Relaxed structures from a DFT study of an adlayer of PF3 on Mo(110)

They can include metastable forms and reference structures, such as a clean host or a free molecule. Learned potentials proposed many of the starting structures, and made any amorphous part.

A slab (F21Mo64P7), relaxed in rev-vdW-DF2 with the first 32 atoms held:
92
Lattice="10.9074 0 0 -3.6358 10.2836 0 0 0 22.5" pbc="T T F"
Mo 0 0 6
Mo 2.727 0 6
Mo 5.454 0 6
Mo 8.181 0 6
Mo -0.909 2.571 6
Mo 1.818 2.571 6
Mo 4.545 2.571 6
Mo 7.272 2.571 6
Mo -1.818 5.142 6
Mo 0.909 5.142 6
Mo 3.636 5.142 6
Mo 6.363 5.142 6
Mo -2.727 7.713 6
Mo 0 7.713 6
Mo 2.727 7.713 6
Mo 5.454 7.713 6
Mo 0.909 1.285 8.226
Mo 3.636 1.285 8.226
Mo 6.363 1.285 8.226
Mo 9.089 1.285 8.226
Mo 0 3.856 8.226
Mo 2.727 3.856 8.226
Mo 5.454 3.856 8.226
Mo 8.181 3.856 8.226
Mo -0.909 6.427 8.226
Mo 1.818 6.427 8.226
Mo 4.545 6.427 8.226
Mo 7.272 6.427 8.226
Mo -1.818 8.998 8.226
Mo 0.909 8.998 8.226
Mo 3.636 8.998 8.226
Mo 6.363 8.998 8.226
Mo 5.468 0.003 10.448
Mo 1.818 2.562 10.414
Mo 7.278 2.557 10.45
Mo 3.637 5.162 10.45
Mo 9.079 5.156 10.416
Mo 0.003 7.704 10.439
Mo 8.187 0.008 10.463
Mo -0.903 2.577 10.494
Mo 4.537 2.568 10.463
Mo 0.901 5.136 10.49
Mo 6.356 5.133 10.457
Mo -2.715 7.725 10.477
Mo 2.719 7.704 10.46
Mo 5.452 7.72 10.497
Mo -0.912 10.282 10.494
Mo 7.257 10.266 10.463
Mo 9.127 1.241 12.624
Mo 3.63 1.329 12.629
Mo 6.373 1.287 12.585
Mo 8.142 3.846 12.65
Mo -0.01 3.864 12.633
Mo 2.742 3.88 12.641
Mo 5.463 3.865 12.565
Mo 1.844 6.438 12.619
Mo -1.84 9.021 12.637
Mo 0.916 9.013 12.635
Mo 0.925 1.312 12.687
Mo -0.91 6.446 12.676
Mo 4.531 6.404 12.662
Mo 7.259 6.462 12.689
Mo 3.645 9 12.695
Mo 6.368 8.998 12.656
P 7.831 2.754 14.648
F 6.482 1.8 14.848
P 3.535 4.33 14.783
P 0.002 6.273 14.832
P 0.43 9.714 14.799
F 8.809 1.414 14.917
F 4.161 5.843 14.934
F 4.126 1.048 15.021
F 1.624 6.589 14.951
P 0.766 1.509 15.097
P 7.501 6.528 15.076
P 4.041 8.962 15.098
F -1.026 9.541 15.423
F 4.819 3.642 15.452
F 5.596 8.894 15.454
F 0.105 4.918 15.624
F 7.968 7.88 15.741
F -0.152 2.583 15.8
F 0.231 0.273 15.915
F 8.486 5.584 15.889
F 2.017 1.819 16.009
F 6.286 6.254 16.049
F 2.727 4.406 16.14
F -0.325 7.153 16.106
F 3.554 7.84 16.083
F 1.193 9.383 16.143
F 3.7 10.126 16.104
F 7.84 3.156 16.174

A slab (F24Mo64P8), relaxed in rev-vdW-DF2 with the first 32 atoms held:
96
Lattice="10.9074 0 0 -3.6358 10.2836 0 0 0 22.5" pbc="T T F"
Mo 0 0 6
Mo 2.727 0 6
Mo 5.454 0 6
Mo 8.181 0 6
Mo -0.909 2.571 6
Mo 1.818 2.571 6
Mo 4.545 2.571 6
Mo 7.272 2.571 6
Mo -1.818 5.142 6
Mo 0.909 5.142 6
Mo 3.636 5.142 6
Mo 6.363 5.142 6
Mo -2.727 7.713 6
Mo 0 7.713 6
Mo 2.727 7.713 6
Mo 5.454 7.713 6
Mo 0.909 1.285 8.226
Mo 3.636 1.285 8.226
Mo 6.363 1.285 8.226
Mo 9.089 1.285 8.226
Mo 0 3.856 8.226
Mo 2.727 3.856 8.226
Mo 5.454 3.856 8.226
Mo 8.181 3.856 8.226
Mo -0.909 6.427 8.226
Mo 1.818 6.427 8.226
Mo 4.545 6.427 8.226
Mo 7.272 6.427 8.226
Mo -1.818 8.998 8.226
Mo 0.909 8.998 8.226
Mo 3.636 8.998 8.226
Mo 6.363 8.998 8.226
Mo 1.834 2.585 10.442
Mo -1.81 5.148 10.448
Mo -0.011 7.721 10.445
Mo 8.178 7.713 10.444
Mo 7.268 10.268 10.45
Mo 5.467 0.018 10.471
Mo 8.178 0.006 10.474
Mo 9.993 2.549 10.465
Mo 4.546 2.568 10.479
Mo 7.272 2.562 10.476
Mo 0.9 5.145 10.451
Mo 3.631 5.147 10.453
Mo 6.349 5.114 10.481
Mo 2.715 7.717 10.475
Mo 5.46 7.733 10.474
Mo -0.902 10.269 10.455
Mo 1.778 6.482 12.549
Mo 0.974 1.27 12.605
Mo 6.376 1.296 12.648
Mo 9.1 1.266 12.616
Mo 2.734 3.848 12.559
Mo 5.455 3.851 12.635
Mo -0.928 6.421 12.569
Mo -1.859 8.993 12.594
Mo 6.342 8.967 12.614
Mo -0.01 3.87 12.691
Mo 4.517 6.354 12.728
Mo 7.279 6.408 12.664
Mo 0.873 9.005 12.701
Mo 3.657 9.017 12.729
Mo 3.709 1.315 12.768
Mo 8.158 3.775 12.751
F 2.467 4.312 14.67
P 3.373 5.749 14.666
F 9.736 0.693 14.808
F -0.765 6.312 14.803
F -1.666 8.63 14.834
P 0.387 1.192 14.857
F 6.639 1.661 14.911
P 7.638 3.001 14.899
P -0.414 4.713 14.941
F 1.957 6.584 14.899
P -0.045 8.968 14.9
P 6.939 6.879 14.975
P 3.976 2.049 15.156
F 4.687 3.492 15.159
P 3.583 9.187 15.194
F 6.491 8.416 15.254
F 0.156 2.37 15.901
F 5.887 6.214 15.93
F 2.224 9.583 15.921
F -0.353 10.143 15.932
F 0.775 0.186 16.008
F 8.521 2.318 16.02
F 2.713 2.377 16.048
F 6.855 3.85 15.979
F -1.586 4.543 15.994
F 0.633 4.897 16.11
F 8.062 6.872 16.09
F 3.844 7.908 16.087
F 0.271 7.981 16.093
F 4.447 10.104 16.13
F 3.59 5.52 16.216
F 4.824 1.582 16.406

A slab (F24Mo64P8), relaxed in rev-vdW-DF2 with the first 32 atoms held:
96
Lattice="10.9074 0 0 -3.6358 10.2836 0 0 0 22.5" pbc="T T F"
Mo 0 0 6
Mo 2.727 0 6
Mo 5.454 0 6
Mo 8.181 0 6
Mo -0.909 2.571 6
Mo 1.818 2.571 6
Mo 4.545 2.571 6
Mo 7.272 2.571 6
Mo -1.818 5.142 6
Mo 0.909 5.142 6
Mo 3.636 5.142 6
Mo 6.363 5.142 6
Mo -2.727 7.713 6
Mo 0 7.713 6
Mo 2.727 7.713 6
Mo 5.454 7.713 6
Mo 0.909 1.285 8.226
Mo 3.636 1.285 8.226
Mo 6.363 1.285 8.226
Mo 9.089 1.285 8.226
Mo 0 3.856 8.226
Mo 2.727 3.856 8.226
Mo 5.454 3.856 8.226
Mo 8.181 3.856 8.226
Mo -0.909 6.427 8.226
Mo 1.818 6.427 8.226
Mo 4.545 6.427 8.226
Mo 7.272 6.427 8.226
Mo -1.818 8.998 8.226
Mo 0.909 8.998 8.226
Mo 3.636 8.998 8.226
Mo 6.363 8.998 8.226
Mo 5.439 0.026 10.447
Mo 1.843 2.579 10.401
Mo -0.023 7.716 10.444
Mo 7.273 10.25 10.434
Mo 4.532 10.273 10.446
Mo 4.541 2.584 10.49
Mo 7.249 2.571 10.468
Mo 9.992 2.57 10.461
Mo 0.899 5.146 10.482
Mo 6.371 5.125 10.482
Mo 9.079 5.148 10.472
Mo 3.649 5.161 10.475
Mo -2.702 7.698 10.495
Mo 2.711 7.732 10.473
Mo 5.48 7.699 10.467
Mo -0.916 10.264 10.455
Mo 9.115 1.261 12.519
Mo 3.612 8.995 12.541
Mo 0.915 1.278 12.562
Mo 6.352 1.268 12.643
Mo 0.003 3.826 12.611
Mo 4.577 6.423 12.608
Mo 1.737 6.523 12.585
Mo 6.353 9.004 12.59
Mo 3.688 1.363 12.721
Mo 8.114 3.748 12.743
Mo 5.495 3.844 12.676
Mo 2.748 3.95 12.689
Mo -1.801 8.975 12.66
Mo 0.847 9.026 12.683
Mo -0.95 6.344 12.779
Mo 7.288 6.434 12.753
P 2.895 5.229 14.646
P 0.532 0.477 14.683
F 7.316 1.065 14.826
P 7.96 2.618 14.823
P 4.153 2.235 14.856
F 0.084 3.797 14.912
F 4.232 6.176 14.898
F 1.975 6.611 14.859
P -0.686 5.283 14.97
F 6.345 10.11 15.026
F 4.958 3.674 15.07
P 0.661 9.112 15.089
F -2.337 9.353 15.054
P 6.964 6.747 15.15
F 9.225 2.159 15.679
F 5.922 7.804 15.702
F 5.155 1.56 15.891
F 3.027 2.467 15.939
F 9.01 4.785 15.866
F -0.022 7.932 15.867
F 2.003 9.178 15.927
F -0.165 10.178 15.923
F 6.466 5.545 16.03
F 0.745 1.113 16.105
F 7.164 3.055 16.109
F 8.147 7.182 16.102
F 2.767 4.888 16.182
F 0.162 5.645 16.254
P 4.623 9.789 18.039
F 4.143 8.269 18.084
F 6.184 9.523 18.23
F 4.286 10.161 19.548

A slab (F24Mo64P8), relaxed in rev-vdW-DF2 with the first 32 atoms held:
96
Lattice="10.9074 0 0 -3.6358 10.2836 0 0 0 22.5" pbc="T T F"
Mo 0 0 6
Mo 2.727 0 6
Mo 5.454 0 6
Mo 8.181 0 6
Mo -0.909 2.571 6
Mo 1.818 2.571 6
Mo 4.545 2.571 6
Mo 7.272 2.571 6
Mo -1.818 5.142 6
Mo 0.909 5.142 6
Mo 3.636 5.142 6
Mo 6.363 5.142 6
Mo -2.727 7.713 6
Mo 0 7.713 6
Mo 2.727 7.713 6
Mo 5.454 7.713 6
Mo 0.909 1.285 8.226
Mo 3.636 1.285 8.226
Mo 6.363 1.285 8.226
Mo 9.089 1.285 8.226
Mo 0 3.856 8.226
Mo 2.727 3.856 8.226
Mo 5.454 3.856 8.226
Mo 8.181 3.856 8.226
Mo -0.909 6.427 8.226
Mo 1.818 6.427 8.226
Mo 4.545 6.427 8.226
Mo 7.272 6.427 8.226
Mo -1.818 8.998 8.226
Mo 0.909 8.998 8.226
Mo 3.636 8.998 8.226
Mo 6.363 8.998 8.226
Mo 1.817 2.555 10.443
Mo 6.348 5.135 10.446
Mo 1.814 10.276 10.427
Mo 8.171 0.011 10.472
Mo 10.002 2.549 10.459
Mo 4.541 2.571 10.497
Mo 7.277 2.577 10.456
Mo -1.819 5.147 10.471
Mo 0.918 5.141 10.459
Mo 3.637 5.155 10.451
Mo -2.72 7.718 10.463
Mo -0.016 7.703 10.456
Mo 2.724 7.722 10.465
Mo 5.464 7.733 10.488
Mo -0.913 10.27 10.461
Mo 7.271 10.271 10.474
Mo 9.157 1.264 12.598
Mo 5.44 3.863 12.588
Mo 8.145 3.859 12.573
Mo -0.915 6.404 12.608
Mo 4.566 6.424 12.588
Mo 1.79 6.471 12.562
Mo -1.846 9.002 12.621
Mo 6.362 9.023 12.649
Mo 0.962 1.263 12.716
Mo 3.679 1.319 12.746
Mo 6.38 1.299 12.694
Mo 0.007 3.82 12.666
Mo 2.754 3.913 12.708
Mo 7.279 6.453 12.685
Mo 0.901 8.985 12.662
Mo 3.657 8.999 12.747
P 7.326 1.997 14.663
F 7.565 3.639 14.75
P 3.003 5.172 14.672
F 8.931 1.669 14.847
F 4.361 6.15 14.756
P 4.061 2.214 14.91
P -0.395 4.446 14.923
F -0.754 6.048 14.911
F 1.979 6.445 14.858
F -1.559 8.609 14.897
P 0.09 8.856 14.869
P 0.658 0.918 15.129
F 4.985 3.596 15.068
P 7.074 6.578 15.177
P 3.595 9.051 15.272
F 6.891 10.008 15.291
F 6.143 7.722 15.742
F 2.769 2.606 15.779
F 2.378 9.796 15.943
F 0.003 10.007 15.915
F 9.428 4.119 16.02
F 0.741 4.56 16.014
F 6.433 5.411 16.018
F 0.41 7.805 16.006
F 0.001 2.023 16.058
F 4.68 9.824 16.106
F 4.775 1.676 16.213
F 7.143 1.929 16.231
F 3.136 4.968 16.238
F 8.245 6.835 16.2
F 1.531 0.41 16.332
F 3.518 7.822 16.258

A slab (F24Mo64P8), relaxed in rev-vdW-DF2 with the first 32 atoms held:
96
Lattice="10.9074 0 0 -3.6358 10.2836 0 0 0 22.5" pbc="T T F"
Mo 0 0 6
Mo 2.727 0 6
Mo 5.454 0 6
Mo 8.181 0 6
Mo -0.909 2.571 6
Mo 1.818 2.571 6
Mo 4.545 2.571 6
Mo 7.272 2.571 6
Mo -1.818 5.142 6
Mo 0.909 5.142 6
Mo 3.636 5.142 6
Mo 6.363 5.142 6
Mo -2.727 7.713 6
Mo 0 7.713 6
Mo 2.727 7.713 6
Mo 5.454 7.713 6
Mo 0.909 1.285 8.226
Mo 3.636 1.285 8.226
Mo 6.363 1.285 8.226
Mo 9.089 1.285 8.226
Mo 0 3.856 8.226
Mo 2.727 3.856 8.226
Mo 5.454 3.856 8.226
Mo 8.181 3.856 8.226
Mo -0.909 6.427 8.226
Mo 1.818 6.427 8.226
Mo 4.545 6.427 8.226
Mo 7.272 6.427 8.226
Mo -1.818 8.998 8.226
Mo 0.909 8.998 8.226
Mo 3.636 8.998 8.226
Mo 6.363 8.998 8.226
Mo 1.828 2.562 10.417
Mo 2.73 7.729 10.444
Mo -0.915 10.276 10.442
Mo 5.441 0.024 10.45
Mo 4.539 2.59 10.475
Mo 7.255 2.568 10.474
Mo 9.996 2.562 10.489
Mo 0.887 5.144 10.475
Mo 6.363 5.124 10.48
Mo 3.641 5.156 10.462
Mo 9.075 5.15 10.468
Mo -2.718 7.695 10.463
Mo -0.023 7.741 10.453
Mo 5.482 7.693 10.459
Mo -3.619 10.248 10.481
Mo 4.541 10.277 10.461
Mo 1.745 6.522 12.532
Mo 3.645 8.994 12.517
Mo 6.349 1.285 12.637
Mo 9.083 1.261 12.589
Mo 0.003 3.815 12.629
Mo 4.562 6.405 12.597
Mo 0.921 9.042 12.586
Mo 6.375 8.963 12.602
Mo 0.898 1.238 12.658
Mo 3.664 1.376 12.673
Mo 5.476 3.845 12.667
Mo 8.107 3.768 12.739
Mo 2.719 3.933 12.676
Mo -0.971 6.377 12.757
Mo 7.281 6.436 12.752
Mo -1.755 9.02 12.769
P 2.789 5.248 14.611
F 9.481 0.311 14.848
P 0.21 0.663 14.835
F 1.901 6.677 14.788
F 7.066 1.287 14.904
P 3.965 2.158 14.876
P 7.757 2.814 14.886
F -0.068 3.87 14.932
P -0.77 5.38 14.93
F 4.125 6.183 14.872
P -0.684 9.026 14.895
F 0.987 9.034 14.899
F 4.762 3.572 15.125
P 6.789 6.846 15.078
F 5.737 8.001 15.437
F -3.181 9.682 15.773
F 8.918 2.418 15.883
F 2.782 2.467 15.874
F 8.919 4.995 15.873
F -0.787 10.251 15.895
F 4.847 1.407 15.963
F 6.184 5.729 16.003
F 0.299 1.645 16.06
F 6.878 3.334 16.085
F 2.624 4.926 16.146
F 7.862 7.29 16.131
F -0.739 7.994 16.077
F 0.127 5.782 16.17
P 3.354 9.032 16.905
F 3.679 7.656 17.636
F 4.418 9.941 17.659
F 2.076 9.429 17.762
